Relaxed structures: P63/mcm Nb5N6(0001) on F-43m CdTe(111)B

3 cells of Nb5N6(0001) on 4 of CdTe(111)B, with [01-10] along [10-1]; the film is strained by +2.5% and +2.5% in the plane and −1.6% along its normal. The learned potential PET-MAD placed the film on the substrate, for up to three pairs of terminations. DFT then relaxed up to 6 Å on each side of the interface, with the rest of the substrate held and the rest of the film rigid, and the same atoms of each slab alone.

The interface (24 Cd, 54 N, 45 Nb and 24 Te atoms), relaxed in r2SCAN+rVV10:
147
Lattice="9.2304 0 0 4.6152 7.9938 0 0 0 50.4" pbc="T T F"
Te 2.317 1.34 7.201
Te 6.928 1.641 7.175
Cd 11.536 4.221 7.153
Te 4.873 5.19 7.171
Te 8.969 5.186 7.166
Cd 9.428 7.893 7.152
Cd 13.668 7.9 7.152
Cd 2.31 1.333 10.045
Cd 6.924 1.347 9.999
Cd 4.63 5.322 9.996
Cd 9.219 5.322 9.993
Te 4.615 2.665 10.968
Te 9.23 2.665 10.968
Te 6.923 6.662 10.968
Te 11.538 6.662 10.968
Cd 4.615 2.665 13.794
Cd 9.23 2.665 13.794
Cd 6.923 6.662 13.794
Cd 11.538 6.662 13.794
Te 0 0 14.736
Te 4.615 0 14.736
Te 2.308 3.997 14.736
Te 6.923 3.997 14.736
Cd 0 0 17.562
Cd 4.615 0 17.562
Cd 2.308 3.997 17.562
Cd 6.923 3.997 17.562
Te 2.308 1.332 18.504
Te 6.923 1.332 18.504
Te 4.615 5.329 18.504
Te 9.23 5.329 18.504
Cd 2.308 1.332 21.33
Cd 6.923 1.332 21.33
Cd 4.615 5.329 21.33
Cd 9.23 5.329 21.33
Te 4.616 2.647 22.129
Te 11.545 6.663 22.237
Te 6.901 6.645 22.268
Te 9.226 2.69 22.415
Cd 4.649 2.344 24.876
Cd 11.649 6.622 25.046
Cd 6.737 6.302 25.066
Cd 9.269 2.633 25.277
Te 9.141 7.684 25.857
Te 2.736 4.033 26.046
Te 4.654 7.957 26.092
Te 6.487 3.842 26.34
Cd 9.389 4.28 27.489
Nb 4.383 4.23 28.542
Nb 8.964 1.509 28.585
Nb 9.002 6.994 28.599
N 10.407 2.412 29.529
N 4.39 2.576 29.521
N 12.13 5.066 29.539
N 7.523 2.379 29.552
N 5.818 5.098 29.56
N 9.015 5.231 29.569
N 7.513 7.761 29.554
N 10.449 7.79 29.564
N 13.613 7.841 29.609
Nb 2.777 3.299 30.835
Nb 5.981 3.334 30.847
Nb 7.396 5.957 30.848
Nb 7.404 0.624 30.874
Nb 1.35 0.665 30.865
Nb 4.342 0.766 30.872
Nb 8.956 3.406 30.858
Nb 10.599 5.992 30.858
Nb 4.345 6.059 30.851
N 7.44 2.416 32.17
N 4.392 2.494 32.153
N 10.474 2.474 32.159
N 5.864 5.127 32.167
N 12.058 5.07 32.163
N 9.005 5.15 32.164
N 7.443 7.743 32.165
N 10.467 7.798 32.175
N 13.619 7.806 32.183
Nb 8.965 1.564 33.332
Nb 4.353 4.228 33.325
Nb 8.96 6.886 33.328
Nb 5.899 1.569 33.439
Nb 10.512 4.232 33.434
Nb 5.896 6.896 33.432
N 1.232 0.641 34.641
N 4.417 0.649 34.642
N 7.433 0.737 34.64
N 5.847 3.305 34.641
N 9.032 3.314 34.642
N 2.818 3.402 34.64
N 4.417 5.978 34.642
N 10.462 5.97 34.641
N 7.433 6.066 34.64
Nb 4.322 2.434 35.952
Nb 10.551 2.427 35.954
Nb 7.442 2.495 35.954
Nb 5.936 5.091 35.954
Nb 8.937 5.098 35.952
Nb 12.057 5.16 35.954
Nb 7.442 7.824 35.954
Nb 10.551 7.756 35.954
Nb 13.552 7.763 35.952
N 1.232 0.638 37.266
N 4.418 0.651 37.266
N 7.436 0.738 37.267
N 5.847 3.303 37.266
N 9.033 3.316 37.266
N 2.82 3.402 37.267
N 4.418 5.98 37.266
N 10.462 5.968 37.266
N 7.436 6.067 37.267
Nb 5.901 1.562 38.521
Nb 8.975 1.563 38.506
Nb 4.36 4.228 38.506
Nb 10.516 4.227 38.521
Nb 5.901 6.891 38.521
Nb 8.975 6.892 38.506
N 7.457 2.404 39.762
N 4.398 2.495 39.761
N 10.461 2.465 39.764
N 5.846 5.129 39.764
N 12.072 5.068 39.762
N 9.014 5.159 39.761
N 7.457 7.733 39.762
N 10.461 7.794 39.764
N 13.629 7.824 39.761
Nb 7.383 0.632 41.059
Nb 1.355 0.654 41.06
Nb 4.349 0.75 41.058
Nb 2.768 3.296 41.059
Nb 5.97 3.318 41.06
Nb 8.964 3.414 41.058
Nb 7.383 5.961 41.059
Nb 10.585 5.983 41.06
Nb 4.349 6.079 41.058
N 7.493 2.409 42.39
N 10.447 2.429 42.389
N 4.373 2.524 42.385
N 5.832 5.094 42.389
N 12.108 5.074 42.39
N 8.988 5.188 42.385
N 7.493 7.739 42.39
N 10.447 7.758 42.389
N 13.604 7.853 42.385
Nb 8.977 1.563 43.24
Nb 4.361 4.228 43.24
Nb 8.977 6.892 43.24

The strained slab of P63/mcm Nb5N6(0001) alone (54 N and 45 Nb atoms), relaxed in r2SCAN+rVV10:
99
Lattice="9.2304 0 0 4.6152 7.9938 0 0 0 28" pbc="T T F"
Nb 8.967 1.563 6.686
Nb 4.352 4.228 6.686
Nb 8.967 6.892 6.686
N 7.486 2.401 7.574
N 10.435 2.43 7.574
N 4.371 2.525 7.575
N 5.82 5.095 7.574
N 12.101 5.066 7.574
N 8.987 5.189 7.575
N 7.486 7.731 7.574
N 10.435 7.76 7.574
N 13.602 7.854 7.575
Nb 7.373 0.612 8.893
Nb 1.359 0.651 8.898
Nb 4.333 0.752 8.896
Nb 2.758 3.276 8.893
Nb 5.974 3.315 8.898
Nb 8.948 3.417 8.896
Nb 7.373 5.941 8.893
Nb 10.589 5.98 8.898
Nb 4.333 6.081 8.896
N 7.439 2.392 10.2
N 4.375 2.489 10.199
N 10.447 2.459 10.205
N 5.831 5.123 10.205
N 12.054 5.057 10.2
N 8.991 5.154 10.199
N 7.439 7.721 10.2
N 10.447 7.788 10.205
N 13.606 7.818 10.199
Nb 8.946 1.549 11.383
Nb 4.331 4.214 11.383
Nb 8.946 6.878 11.383
Nb 5.873 1.563 11.493
Nb 10.488 4.228 11.493
Nb 5.872 6.893 11.493
N 1.218 0.636 12.687
N 4.403 0.644 12.688
N 7.419 0.732 12.686
N 5.833 3.3 12.687
N 9.018 3.308 12.688
N 2.804 3.397 12.686
N 4.403 5.973 12.688
N 10.448 5.965 12.687
N 7.419 6.061 12.686
Nb 4.308 2.429 13.999
Nb 10.537 2.422 14.001
Nb 7.428 2.49 14
Nb 5.922 5.086 14.001
Nb 8.923 5.093 13.999
Nb 12.043 5.155 14
Nb 7.428 7.819 14
Nb 10.537 7.751 14.001
Nb 13.538 7.758 13.999
N 1.218 0.633 15.313
N 4.404 0.646 15.313
N 7.421 0.733 15.314
N 5.833 3.298 15.313
N 9.019 3.311 15.313
N 2.806 3.397 15.314
N 4.404 5.975 15.313
N 10.448 5.963 15.313
N 7.421 6.062 15.314
Nb 5.886 1.557 16.568
Nb 8.961 1.558 16.553
Nb 4.346 4.223 16.553
Nb 10.502 4.222 16.568
Nb 5.886 6.886 16.568
Nb 8.961 6.887 16.553
N 7.443 2.399 17.809
N 4.384 2.489 17.808
N 10.447 2.46 17.81
N 5.832 5.124 17.81
N 12.058 5.063 17.809
N 9 5.154 17.808
N 7.443 7.728 17.809
N 10.447 7.789 17.81
N 13.615 7.819 17.808
Nb 1.341 0.648 19.107
Nb 7.369 0.627 19.105
Nb 4.335 0.745 19.105
Nb 2.754 3.291 19.105
Nb 5.956 3.313 19.107
Nb 8.95 3.409 19.105
Nb 7.369 5.956 19.105
Nb 10.571 5.978 19.107
Nb 4.335 6.074 19.105
N 7.479 2.404 20.437
N 10.433 2.424 20.436
N 4.359 2.518 20.432
N 5.818 5.089 20.436
N 12.094 5.069 20.437
N 8.974 5.183 20.432
N 7.479 7.734 20.437
N 10.433 7.753 20.436
N 13.589 7.848 20.432
Nb 8.963 1.558 21.286
Nb 4.347 4.223 21.286
Nb 8.963 6.887 21.286

The interface (24 Cd, 54 N, 45 Nb and 24 Te atoms), relaxed in r2SCAN+rVV10:
147
Lattice="9.2304 0 0 4.6152 7.9938 0 0 0 53.76" pbc="T T F"
Te 2.314 3.997 7.452
Cd 2.31 1.56 9.14
Cd 4.422 5.212 9.147
Cd 9.438 5.22 9.149
Te 6.926 6.665 9.804
Cd 6.931 1.343 10.257
Te 4.593 2.676 10.466
Te 9.264 2.684 10.465
Te 11.545 6.642 10.463
Cd 4.615 2.665 13.236
Cd 9.23 2.665 13.236
Cd 6.923 6.662 13.236
Cd 11.538 6.662 13.236
Te 0 0 14.178
Te 4.615 0 14.178
Te 2.308 3.997 14.178
Te 6.923 3.997 14.178
Cd 0 0 17.004
Cd 4.615 0 17.004
Cd 2.308 3.997 17.004
Cd 6.923 3.997 17.004
Te 2.308 1.332 17.946
Te 6.923 1.332 17.946
Te 4.615 5.329 17.946
Te 9.23 5.329 17.946
Cd 2.308 1.332 20.773
Cd 6.923 1.332 20.773
Cd 4.615 5.329 20.773
Cd 9.23 5.329 20.773
Te 4.615 2.665 21.715
Te 9.23 2.665 21.715
Te 6.923 6.662 21.715
Te 11.538 6.662 21.715
Cd 9.233 2.616 24.522
Cd 4.575 2.755 24.543
Cd 7.041 6.711 24.531
Cd 11.57 6.748 24.608
Te 6.948 4.013 25.463
Te 11.478 4.046 25.475
Te 4.638 0.123 25.591
Te 4.734 7.989 25.573
Cd 3.461 0.066 28.238
Cd 0.808 1.065 28.2
Cd 2.123 3.548 28.323
Cd 6.964 3.847 28.301
Te 7.309 1.124 29.042
Te 4.464 5.023 29.013
Te 9.188 5.516 29.067
Nb 8.403 1.462 31.572
Nb 3.892 4.178 31.572
Nb 8.491 6.73 31.553
N 9.899 2.324 32.539
N 3.884 2.46 32.53
N 11.639 4.963 32.547
N 7.01 7.598 32.526
N 9.901 7.623 32.532
N 13.084 7.79 32.545
N 6.991 2.291 32.57
N 5.307 4.993 32.583
N 8.486 5.1 32.574
Nb 0.849 0.562 33.83
Nb 3.825 0.642 33.822
Nb 2.267 3.183 33.826
Nb 6.872 0.517 33.854
Nb 5.459 3.22 33.857
Nb 8.449 3.307 33.852
Nb 6.882 5.855 33.852
Nb 10.081 5.883 33.854
Nb 3.828 5.981 33.858
N 3.868 2.376 35.149
N 6.927 7.644 35.148
N 6.925 2.307 35.164
N 9.961 2.364 35.158
N 5.343 5.032 35.174
N 8.491 5.046 35.166
N 11.541 4.97 35.156
N 9.953 7.696 35.156
N 13.105 7.713 35.155
Nb 8.449 1.458 36.308
Nb 3.829 4.121 36.305
Nb 8.444 6.794 36.305
Nb 5.373 1.47 36.429
Nb 9.992 4.135 36.432
Nb 5.377 6.801 36.43
N 0.713 0.541 37.63
N 3.899 0.549 37.631
N 6.915 0.637 37.63
N 5.329 3.206 37.63
N 8.514 3.214 37.631
N 2.3 3.302 37.63
N 3.899 5.878 37.631
N 9.944 5.87 37.63
N 6.915 5.966 37.63
Nb 3.804 2.334 38.942
Nb 10.033 2.327 38.944
Nb 6.924 2.395 38.943
Nb 5.418 4.992 38.944
Nb 8.419 4.999 38.942
Nb 11.539 5.06 38.943
Nb 6.924 7.725 38.943
Nb 10.033 7.656 38.944
Nb 13.034 7.663 38.942
N 0.714 0.539 40.256
N 3.9 0.551 40.256
N 6.917 0.638 40.257
N 5.329 3.203 40.256
N 8.515 3.216 40.256
N 2.302 3.302 40.257
N 3.9 5.88 40.256
N 9.944 5.868 40.256
N 6.917 5.967 40.257
Nb 5.382 1.462 41.511
Nb 8.457 1.463 41.496
Nb 3.842 4.128 41.496
Nb 9.998 4.127 41.511
Nb 5.382 6.791 41.511
Nb 8.457 6.793 41.496
N 6.939 2.304 42.752
N 3.88 2.395 42.751
N 9.943 2.365 42.753
N 5.328 5.029 42.753
N 11.554 4.968 42.752
N 8.495 5.059 42.751
N 6.939 7.633 42.752
N 9.943 7.694 42.753
N 13.111 7.724 42.751
Nb 6.865 0.532 44.048
Nb 0.836 0.554 44.05
Nb 3.831 0.65 44.048
Nb 2.249 3.196 44.048
Nb 5.452 3.218 44.05
Nb 8.446 3.314 44.048
Nb 6.865 5.861 44.048
Nb 10.067 5.883 44.05
Nb 3.831 5.979 44.048
N 6.975 2.31 45.38
N 9.929 2.329 45.379
N 3.855 2.424 45.375
N 5.314 4.994 45.379
N 11.59 4.974 45.38
N 8.47 5.088 45.375
N 6.975 7.639 45.38
N 9.929 7.658 45.379
N 13.085 7.753 45.375
Nb 8.459 1.463 46.23
Nb 3.843 4.128 46.23
Nb 8.459 6.793 46.23
